Relaxed structures: Pm-3m NbIr3(111) on Pm-3m TaIr3(111)

1 cell of NbIr3(111) on 1 of TaIr3(111), with [1-10] along [10-1]; the film is strained by −0.1% and −0.1% in the plane and +0.2% along its normal. The learned potential PET-MAD placed the film on the substrate, for up to three pairs of terminations. DFT then relaxed up to 6 Å on each side of the interface, with the rest of the substrate held and the rest of the film rigid, and the same atoms of each slab alone.

The interface (36 Ir, 6 Nb and 6 Ta atoms), relaxed in r2SCAN+rVV10:
48
Lattice="5.4956 0 0 -2.7478 4.7594 0 0 0 38.4" pbc="T T F"
Ir 0.002 1.607 6.915
Ir -1.356 3.953 6.918
Ir 1.356 3.952 6.917
Ta 2.748 1.584 6.954
Ta -0.002 3.174 9.044
Ir 1.374 0.795 9.117
Ir 4.121 0.792 9.115
Ir 2.748 3.173 9.116
Ta 0 0 11.363
Ir 2.748 0 11.363
Ir -1.374 2.38 11.363
Ir 1.374 2.38 11.363
Ir 0.001 1.586 13.607
Ta 2.749 1.585 13.576
Ir -1.372 3.965 13.604
Ir 1.375 3.965 13.607
Ir 1.371 0.787 15.838
Ir 4.13 0.788 15.839
Ir 2.751 3.178 15.838
Ta 0.003 3.171 15.899
Ir 2.749 0.033 18.085
Ir 1.409 2.359 18.085
Ir 4.093 2.361 18.085
Ta -2.744 4.756 18.082
Ir 1.366 0.789 20.333
Ir 4.13 0.787 20.332
Nb 0.002 3.171 20.266
Ir 2.747 3.18 20.333
Ir -0.001 1.587 22.566
Nb 2.749 1.585 22.582
Ir -1.375 3.966 22.567
Ir 1.372 3.965 22.566
Nb 5.493 0 24.814
Ir -1.375 2.381 24.811
Ir 1.372 2.38 24.811
Ir -0.003 4.758 24.81
Ir 1.371 0.795 27.056
Ir 4.118 0.793 27.055
Nb -0.003 3.174 27.056
Ir 2.745 3.174 27.056
Ir -0.004 1.583 29.31
Ir -1.381 3.967 29.311
Ir 1.373 3.969 29.309
Nb 2.741 1.588 29.358
Ir 2.745 0.035 31.483
Ir 1.401 2.36 31.482
Ir 4.088 2.357 31.485
Nb 2.748 4.758 31.503

The strained slab of Pm-3m NbIr3(111) alone (18 Ir and 6 Nb atoms), relaxed in r2SCAN+rVV10:
24
Lattice="5.4956 0 0 -2.7478 4.7594 0 0 0 25.6" pbc="T T F"
Ir 1.404 0.803 7.241
Ir 4.089 0.81 7.239
Ir 2.753 3.138 7.241
Nb 0.014 3.163 7.244
Nb 2.741 1.588 9.349
Ir -0.005 1.594 9.427
Ir -1.373 3.963 9.428
Ir 1.363 3.964 9.427
Ir -1.373 2.379 11.665
Ir 1.374 2.377 11.664
Ir -0.001 4.755 11.666
Nb 2.748 4.757 11.696
Ir 1.37 0.795 13.911
Ir 4.116 0.793 13.91
Nb -0.005 3.173 13.911
Ir 2.743 3.173 13.911
Ir -0.006 1.583 16.165
Nb 2.739 1.588 16.213
Ir -1.383 3.967 16.166
Ir 1.371 3.969 16.164
Ir 2.743 0.034 18.338
Ir 1.399 2.36 18.337
Ir 4.086 2.357 18.339
Nb 2.746 4.758 18.357
